Relaxed structures: amorphous Ge17Se68Te15

A learned potential made each cell by melting and quenching, and DFT then relaxed it at 0 K.

A cell of the glass, with its volume free (Ge17Se68Te15), relaxed in r2SCAN+rVV10:
100
Lattice="14.6016 0 0 0 14.6016 0 0 0 14.6016" pbc="T T T"
Se 13.721 2.591 0.031
Ge 3.522 13.407 0.03
Se 14.215 6.399 0.094
Se 7.159 6.626 0.231
Se 8.648 11.948 0.388
Te 12.461 0.631 1.022
Se 5.96 1.297 1.127
Se 10.907 12.322 1.162
Se 8.911 3.33 1.342
Te 13.068 4.682 1.408
Se 8.294 1.063 1.547
Se 0.176 9.434 1.561
Se 4.005 8.005 1.708
Te 5.505 10.047 1.843
Ge 1.603 0.37 1.949
Se 7.422 12.759 2.212
Se 11.823 8.659 2.304
Se 14.321 11.647 2.445
Se 3.312 13.355 2.406
Se 2.457 2.485 2.721
Ge 2.092 8.79 2.847
Se 14.084 0.067 3.021
Se 9.665 8.31 3.129
Se 9.511 5.939 3.174
Se 5.043 4.917 3.532
Se 1.444 6.701 3.84
Te 0.612 3.492 4.09
Te 8.138 11.345 4.26
Te 11.492 5.251 4.586
Se 2.506 10.359 4.559
Se 5.621 0.382 4.728
Ge 0.202 10.937 4.688
Te 11.221 1.59 4.853
Se 7.299 1.995 4.902
Ge 3.543 6.192 4.862
Se 11.237 13.642 4.857
Ge 5.834 3.765 5.461
Se 13.663 9.009 5.538
Se 4.702 8.154 5.554
Se 9.086 13.118 5.763
Te 0.557 1.715 6.224
Se 0.117 12.724 6.271
Se 3.828 2.868 6.429
Te 11.617 10.228 6.417
Se 10.522 6.66 6.537
Se 3.262 13.532 6.683
Se 12.74 2.212 6.831
Se 7.172 5.049 6.911
Se 3.141 5.057 6.947
Ge 6.032 7.125 7.217
Se 7.844 8.735 7.201
Te 5.706 13.838 7.257
Ge 13.12 11.794 7.8
Se 14.162 5.716 7.942
Ge 11.821 5.897 8.338
Se 2.332 10.211 8.45
Te 6.095 1.563 8.795
Ge 2.834 12.466 8.843
Se 11.781 13.488 8.789
Se 8.466 0.723 9.038
Se 10.682 3.928 9.043
Se 8.645 11.75 9.156
Se 4.997 7.136 9.319
Se 8.733 8.178 9.281
Se 2.383 1.247 9.456
Te 4.81 9.762 9.524
Se 14.082 10.882 9.8
Se 4.932 12.735 9.873
Se 1.207 13.857 9.916
Se 11.937 7.325 10.25
Ge 14.025 6.177 10.297
Se 2.815 4.488 10.526
Se 8.623 13.603 10.646
Te 7.599 9.974 10.737
Ge 12.382 12.261 10.762
Ge 11.673 3.71 11.196
Se 11.322 1.357 11.35
Se 14.008 4.033 11.333
Se 6.818 4.917 11.311
Se 0.899 7.652 11.382
Te 3.364 2.294 11.705
Se 10.677 10.979 11.916
Se 7.239 2.833 12.294
Ge 2.406 6.049 12.29
Se 13.267 13.633 12.49
Se 4.237 7.524 12.565
Se 10.553 4.962 12.867
Ge 5.628 5.727 13.223
Se 10.22 0.978 13.405
Se 3.319 11.485 13.365
Se 7.947 8.39 13.527
Ge 9.217 3.171 13.587
Se 14.047 11.691 13.603
Te 5.819 10.423 13.749
Se 5.531 14.531 13.87
Ge 11.813 10.947 14.016
Se 4.301 3.951 14.142
Se 1.654 0.229 14.183
Se 2.028 5.073 14.426
Se 11.588 8.631 14.552

A cell of the glass, with its volume free (Ge17Se68Te15), relaxed in r2SCAN+rVV10:
100
Lattice="14.6461 0 0 0 14.6461 0 0 0 14.6461" pbc="T T T"
Se 4.119 8.805 0.101
Se 3.772 13.726 0.058
Se 3.34 1.375 0.195
Ge 1.795 9.439 0.279
Se 0.987 1.243 0.448
Se 8.603 4.967 0.427
Se 8.477 7.988 0.454
Te 10.554 12.28 1.045
Te 8.339 10.465 1.08
Se 10.884 1.137 1.596
Se 5.321 4.827 1.583
Ge 14.426 8.055 2.184
Se 2.925 13.015 2.199
Se 12.077 8.421 2.32
Te 4.955 9.726 2.266
Se 3.454 6.067 2.352
Ge 1.304 0.102 2.485
Te 10.288 5.219 2.498
Se 1.194 9.926 2.53
Se 6.895 12.842 2.948
Se 13.906 13.734 3.163
Te 5.995 0.526 3.39
Ge 12.478 1.001 3.379
Se 13.717 3.017 3.403
Se 10.742 11.931 3.567
Se 8.516 3.957 3.791
Se 0.323 6.342 3.79
Se 4.278 7.649 3.787
Se 8.281 7.83 3.83
Se 2.449 1.37 4.162
Ge 8.852 13.155 4.301
Se 9.088 0.868 4.429
Se 12.198 8.859 4.627
Ge 0.531 2.294 5.145
Se 5.19 3.842 5.243
Ge 8.223 5.86 5.186
Se 11.684 4.946 5.302
Ge 13.217 6.825 5.307
Se 11.264 0.771 5.42
Te 6.778 9.029 5.542
Se 5.456 0.056 5.845
Se 2.35 10.583 5.757
Se 1.303 12.607 6.302
Se 13.707 11.904 6.408
Se 6.201 5.6 6.463
Se 8.544 12.65 6.619
Se 14.209 0.778 6.721
Se 0.993 4.052 6.661
Ge 5.803 2.18 6.847
Se 10.057 5.985 6.756
Te 8.95 10.156 6.875
Se 1.824 7.17 7.538
Se 7.979 2.804 7.66
Te 13.952 7.294 7.787
Ge 2.365 9.468 7.859
Ge 14.491 2.638 8.214
Se 4.65 9.595 8.411
Se 4.206 1.821 8.527
Ge 13.794 11.473 8.72
Se 8.249 0.742 8.75
Se 7.968 7.255 8.788
Se 12.346 3.28 9.001
Se 11.691 10.368 9.123
Se 7.932 10.158 9.605
Se 1.026 10.338 9.629
Se 11.768 14.173 9.827
Se 1.366 2.552 10.044
Te 10.111 6.877 10.045
Se 8.362 12.462 10.064
Te 4.606 12.862 10.075
Se 13.959 13.369 10.148
Te 5.07 3.695 10.184
Te 5.137 7.673 10.272
Ge 10.7 12.134 10.401
Se 8.178 1.145 11.091
Se 9.574 4.607 11.118
Ge 12.808 3.346 11.347
Se 2.255 5.715 11.525
Ge 5.938 1.756 11.645
Se 2.889 7.971 11.612
Se 4.184 0.11 11.747
Se 14.627 1.892 11.828
Se 13.136 5.686 11.881
Se 4.382 11.092 11.879
Se 6.245 5.713 12.204
Te 6.572 9.7 12.151
Se 11.032 2.31 12.564
Se 10.526 11.281 12.64
Se 9.396 7.935 12.712
Se 12.418 9.991 13.128
Ge 9.911 5.658 13.249
Se 1.335 11.207 13.409
Se 2.651 4.747 13.615
Ge 5.035 4.59 13.835
Se 7.171 11.7 13.849
Se 6.221 2.448 13.906
Se 12.183 5.535 14
Te 12.15 0.545 14.062
Te 13.738 11.694 14.521
Se 0.334 7.561 14.581

A cell of the glass, with its volume free (Ge17Se68Te15), relaxed in r2SCAN+rVV10:
100
Lattice="14.6475 0 0 0 14.6475 0 0 0 14.6475" pbc="T T T"
Se 13.763 7.487 0.06
Se 8.077 9.407 0.7
Te 0.303 0.407 0.752
Se 9.728 4.161 0.808
Ge 11.677 13.227 0.805
Se 4.921 7.647 0.938
Se 13.774 3.713 1.347
Se 8.492 6.01 1.517
Se 4.851 14.566 1.522
Se 1.086 10.094 1.56
Ge 6.464 4.813 1.838
Ge 13.676 6.018 1.899
Te 10.38 9.789 1.856
Se 9.602 13.533 1.977
Se 2.989 3.312 2.082
Se 13.575 13.463 2.236
Se 4.997 10.895 2.59
Ge 4.716 1.881 2.858
Se 5.008 6.37 2.906
Se 11.305 1.754 3.015
Se 6.907 2.814 3.018
Se 1.094 6.433 2.984
Se 14.089 10.014 3.237
Ge 2.703 10.699 3.191
Se 11.83 6.309 3.395
Ge 4.584 13.098 3.386
Ge 13.233 3.017 3.56
Se 10.469 12.769 4.047
Se 2.274 12.891 4.004
Ge 2.233 2.992 4.323
Ge 0.477 8.228 4.424
Se 0.25 1.684 4.603
Se 8.171 7.979 4.67
Se 2.748 8.917 4.808
Ge 10.981 0.325 4.872
Se 8.303 5.651 4.866
Se 12.785 4.865 4.996
Se 3.929 1.5 5.087
Se 6.111 13.767 5.111
Se 10.297 8.608 5.488
Te 7.533 11.766 5.579
Se 2.283 4.929 5.746
Se 9.168 1.443 5.871
Se 12.638 0.257 6.593
Te 13.599 7.934 6.551
Se 3.841 11.359 6.788
Se 11.394 11.602 6.951
Ge 8.306 5.281 7.223
Se 5.912 10.568 7.338
Se 7.003 3.293 7.446
Se 5.288 6.631 7.381
Se 2.827 3.64 7.639
Te 9.519 9.914 7.611
Te 0.877 13.343 7.705
Se 8.992 0.197 7.923
Te 2.53 7.999 7.97
Se 0.398 9.468 7.971
Ge 11.097 13.732 7.988
Se 10.504 4.966 8.077
Ge 5.027 4.39 8.213
Se 3.427 13.304 8.189
Se 7.348 7.011 8.562
Se 0.748 0.963 8.774
Se 6.035 0.403 9.064
Te 11.601 8.557 9.634
Se 10.176 6.442 9.904
Se 2.158 6.505 10.007
Se 3.717 9.985 10.012
Se 4.299 1.611 10.112
Se 7.513 11.169 10.312
Se 11.611 13.705 10.31
Se 5.015 3.817 10.559
Se 12.754 11.686 10.565
Te 0.663 12.215 10.792
Te 7.484 13.793 10.817
Se 0.649 3.239 11.137
Se 13.615 7.81 11.165
Te 0.421 0.57 11.343
Te 9.16 1.826 11.258
Ge 3.326 8.051 11.356
Se 8.33 4.221 11.736
Se 3.834 11.651 11.817
Se 5.377 7.032 12.025
Te 9.198 11.219 12.222
Se 12.272 4.35 12.546
Ge 12.445 6.711 12.879
Te 2.155 2.96 13.179
Ge 10.051 4.895 13.212
Se 10.151 7.284 13.203
Se 2.09 8.794 13.249
Se 0.244 11.958 13.388
Se 11.873 0.342 13.848
Te 9.315 0.804 13.82
Se 2.045 5.464 13.778
Se 3.829 10.312 13.753
Ge 4.376 5.994 13.929
Se 7.651 11.411 14.273
Se 5.565 4.007 14.425
Se 1.851 13.269 14.454
Se 11.641 10.919 14.621

A cell of the glass, with its volume free (Ge17Se68Te15), relaxed in r2SCAN+rVV10:
100
Lattice="14.6204 0 0 0 14.6204 0 0 0 14.6204" pbc="T T T"
Se 3.009 11.039 0.326
Te 11.296 4.92 0.434
Ge 5.779 6.307 0.351
Se 10.815 12.9 0.403
Ge 1.377 12.784 0.551
Se 4.804 12.487 0.827
Ge 8.534 12.768 1.008
Se 3.958 7.584 1.227
Se 14.011 1.741 1.321
Se 9.83 3.091 1.45
Se 7.526 0.28 1.474
Se 11.763 9.251 1.571
Te 14.135 10.03 1.74
Se 7.574 5.941 1.863
Se 2.725 5.809 2.199
Se 11.349 14.257 2.254
Te 4.203 1.218 2.377
Te 8.243 8.313 2.488
Se 13.787 3.727 2.583
Se 1.433 13.205 2.902
Ge 0.62 0.802 3.122
Se 8.573 11.559 3.099
Se 6.067 2.936 3.248
Se 14.01 7.017 3.709
Se 2.614 9.301 3.684
Se 2.377 2.324 3.777
Ge 10.448 12.812 3.915
Ge 1.77 7.097 3.976
Te 5.251 13.581 4.085
Se 10.338 5.17 4.213
Se 5.113 4.521 4.613
Ge 12.85 2.873 4.665
Se 12.041 11.257 4.726
Se 13.625 0.639 4.901
Se 10.488 2.956 5.011
Se 7.681 8.274 4.98
Se 5.751 9.59 5.192
Te 1.3 10.346 5.623
Se 9.506 14.178 5.667
Se 5.522 0.847 5.837
Ge 13.27 6.3 5.883
Se 2.49 6.044 5.968
Se 10.912 6.609 5.981
Te 6.674 11.861 6.071
Se 13.927 4.076 6.402
Se 1.961 0.022 6.58
Se 10.65 10.703 6.575
Te 4.991 3.675 7.029
Ge 4.148 14.432 7.471
Se 2.663 9.555 7.63
Ge 1.598 7.437 7.677
Se 13.851 7.684 7.703
Se 14.117 11.81 7.678
Te 10.6 12.99 7.665
Te 7.719 2.753 7.854
Se 4.916 12.199 7.953
Ge 0.536 13.859 8.314
Se 9.029 8.518 8.641
Se 13.418 0.835 8.654
Se 7.489 5.11 8.928
Se 4.301 1.109 9.449
Se 9.838 2.052 9.425
Se 11.177 3.975 9.418
Se 2.292 6.126 9.53
Te 7.239 10.044 9.569
Se 7.728 13.906 9.715
Te 5.147 8.25 9.807
Se 13.007 11.64 9.803
Ge 9.415 5.278 10.328
Se 1.353 13.685 10.528
Se 10.078 7.587 10.558
Se 13.175 9.506 10.623
Ge 14.406 0.827 10.821
Ge 5.631 14.311 10.79
Se 1.077 2.764 11.224
Se 13.358 5.899 11.292
Ge 0.896 6.901 11.307
Se 10.135 11.635 11.327
Se 4.566 12.303 11.545
Se 9.336 13.795 11.453
Te 6.068 4.497 11.676
Se 0.7 9.245 11.693
Se 4.675 8.618 12.279
Se 8.546 4.394 12.413
Ge 14.125 3.946 12.527
Se 12.936 0.357 12.581
Se 5.614 0.921 12.845
Se 2.282 5.901 12.968
Se 12.232 2.646 13.229
Se 9.419 10.39 13.307
Se 6.62 7.877 13.398
Ge 4.261 13.699 13.448
Se 10.128 6.82 13.658
Se 2.065 14.6 13.827
Te 12.371 7.93 14.035
Se 7.441 11.385 14
Se 5.237 4.159 14.124
Te 8.54 1.759 14.241
Se 0.686 4.895 14.358
Se 14.005 11.816 14.424

A cell of the glass, with its volume free (Ge17Se68Te15), relaxed in r2SCAN+rVV10:
100
Lattice="14.7333 0 0 0 14.7333 0 0 0 14.7333" pbc="T T T"
Se 2.743 3.731 0.24
Se 8.361 3.844 0.754
Se 6.122 8.436 0.806
Se 9.672 10.006 0.775
Se 7.999 11.668 0.989
Te 11.683 6.285 1.073
Se 2.669 7.51 1.196
Te 7.908 1.358 1.277
Se 14.729 14.372 1.347
Te 0.528 6.204 1.516
Se 10.912 13.63 1.487
Se 13.407 7.989 1.779
Se 3.946 0.469 2.165
Se 2.453 11.171 2.315
Se 5.141 4.507 2.577
Ge 12.945 13.454 2.681
Ge 7.478 4.562 2.833
Se 6.142 9.801 2.761
Ge 2.784 8.94 3.141
Se 13.16 11.129 3.148
Te 10.36 0.772 3.191
Se 11.522 4.866 3.166
Se 8.141 6.793 3.203
Se 2.189 0.123 3.681
Ge 0.667 11.042 3.879
Se 1.542 3.808 4.017
Se 5.494 12.749 4.098
Se 4.815 8.583 4.297
Se 7.67 13.57 4.32
Se 8.123 2.894 4.42
Ge 10.156 6.387 4.377
Se 9.27 11.736 4.536
Se 11.112 8.541 4.599
Se 12.523 14.697 4.633
Se 0.952 8.816 4.663
Ge 4.722 4.492 4.92
Ge 2.415 1.938 5.217
Se 2.603 5.497 5.271
Se 0.994 12.682 5.603
Se 4.656 2.289 5.84
Se 14.031 6.203 5.819
Se 6.142 5.775 6.28
Ge 7.977 4.274 6.361
Te 4.208 13.056 6.368
Se 9.97 5.512 6.58
Te 10.626 12.191 6.598
Te 12.398 7.962 6.749
Se 13.163 4.2 6.798
Se 0.978 1.229 6.981
Se 8.034 9.215 7.234
Te 9.232 0.866 7.431
Se 6.438 13.773 7.433
Te 14.639 11.441 7.525
Se 10.075 10.101 8.123
Te 0.364 3.358 8.205
Se 7.856 2.843 8.261
Se 1.802 9.984 8.408
Se 11.433 1.814 8.518
Se 12.784 14.648 8.607
Se 3.265 6.63 8.672
Se 6.919 8.467 9.088
Se 4.038 4.496 9.298
Se 7.723 6.153 9.326
Se 2.032 13.588 9.295
Se 13.157 6.304 9.638
Ge 5.559 13.627 9.614
Se 10.792 6.385 9.824
Se 5.076 11.342 10.146
Ge 2.691 11.43 10.109
Se 3.695 0.195 10.309
Ge 5.87 5.338 10.624
Se 7.494 14.536 10.625
Se 14.309 8.051 10.693
Se 13.713 11.714 10.706
Ge 12.576 13.815 10.826
Te 2.745 7.503 11.021
Se 10.454 12.933 11.519
Se 5.211 7.296 11.831
Se 7.105 3.716 11.868
Se 7.925 10.648 12.04
Se 11.357 8.999 12.122
Te 10.388 5.542 12.233
Se 2.011 10.751 12.339
Ge 11.979 11.255 12.259
Se 0.022 4.645 12.384
Te 2.483 4.054 12.458
Se 13.464 0.434 12.566
Ge 6.716 0.31 12.775
Se 5.471 2.354 13.014
Se 8.466 6.922 13.139
Te 14.63 7.057 13.167
Ge 9.311 9.182 13.292
Se 1.845 12.879 13.334
Se 8.85 0.479 13.845
Ge 6.56 11.363 13.833
Se 5.336 13.409 13.816
Ge 14.299 13.385 13.947
Se 4.759 9.831 14.21
Se 12.915 11.519 14.419
Te 2.873 1.17 14.721

A cell of the glass, with its volume free (Ge17Se68Te15), relaxed in r2SCAN+rVV10:
100
Lattice="14.7155 0 0 0 14.7155 0 0 0 14.7155" pbc="T T T"
Te 8.64 4.324 0.139
Se 11.01 5.246 0.494
Se 1.41 14.207 0.557
Te 3.93 14.427 0.767
Se 8.365 1.835 0.889
Se 3.665 6.67 0.884
Se 11.856 9.979 0.939
Se 14.498 4.079 0.978
Se 5.908 5.943 1.045
Se 1.92 3.233 1.279
Se 8.534 11.71 1.317
Se 2.427 10.033 1.423
Ge 13.752 8.639 1.508
Se 4.838 11.978 1.707
Se 6.865 13.133 2.167
Se 0.394 10.318 2.602
Se 13.13 13.799 2.605
Se 9.213 7.996 2.674
Ge 0.728 14.278 2.816
Se 5.724 9.598 2.854
Se 12.963 6.977 3.042
Ge 8.015 10.07 3.007
Te 6.116 4.359 3.194
Se 11.955 10.67 3.214
Te 4.472 1.251 3.289
Se 11.316 2.591 3.697
Ge 11.266 8.462 3.856
Se 0.516 1.654 3.994
Ge 12.976 0.93 4.108
Se 1.939 12.744 4.166
Se 8.6 0.017 4.299
Te 4.403 5.915 4.695
Te 3.389 9.77 5.045
Se 8.641 11.027 5.099
Ge 3.553 14.262 5.06
Se 7.673 7.171 5.171
Ge 10.245 1.318 5.419
Se 5.631 2.309 5.647
Ge 6.857 0.296 5.926
Te 2.541 4.154 5.881
Se 5.452 13.087 5.875
Se 12.178 0.156 6.198
Se 11.101 8.133 6.19
Se 13.22 11.59 6.182
Ge 8.851 8.996 6.288
Se 14.274 9.432 6.286
Se 0.902 5.976 6.415
Se 5.209 9.536 6.802
Se 2.311 0.577 6.887
Te 6.467 5.906 7.068
Se 1.683 9.897 7.056
Se 9.19 2.394 7.271
Se 11.541 11.475 7.806
Se 8.1 0.396 7.966
Se 4.769 7.635 8.065
Se 3.963 0.876 8.523
Se 7.842 11.963 8.471
Se 8.261 9.522 8.558
Se 1.362 6.525 8.722
Se 3.737 11.685 8.953
Te 9.92 5.044 9.091
Se 8.097 6.784 9.064
Se 1.365 2.872 9.424
Se 6.406 3.008 9.68
Te 13.843 6.334 9.756
Se 14.625 10.847 9.753
Ge 12.676 12.192 9.76
Ge 5.956 11.781 9.91
Se 13.255 14.507 9.944
Ge 3.602 13.769 10.04
Te 13.764 3.505 10.125
Se 4.86 4.77 10.15
Se 11.058 0.592 10.258
Te 8.564 3.476 10.961
Ge 2.943 3.624 11.118
Se 6.26 9.779 11.163
Se 5.677 13.754 11.211
Se 11.089 11.635 11.448
Se 1.677 13.97 11.424
Se 9.614 8.208 11.648
Ge 1.033 11.672 11.662
Se 2.71 10.048 12.159
Ge 10.811 13.897 12.167
Se 1.846 5.247 12.477
Se 3.714 1.907 12.581
Te 7.763 6.905 12.756
Se 11.624 8.007 12.879
Se 12.048 5.72 13.116
Se 7.139 10.796 13.133
Se 8.599 13.705 13.072
Se 7.628 1.075 13.48
Se 13.819 3.116 13.629
Se 14.378 11.449 13.59
Se 5.017 3.445 13.858
Se 12.365 14.19 13.916
Ge 1.309 9.806 14.056
Te 11.732 1.885 14.432
Se 0.206 7.688 14.394
Ge 3.049 4.666 14.467
Te 6.731 8.752 14.612
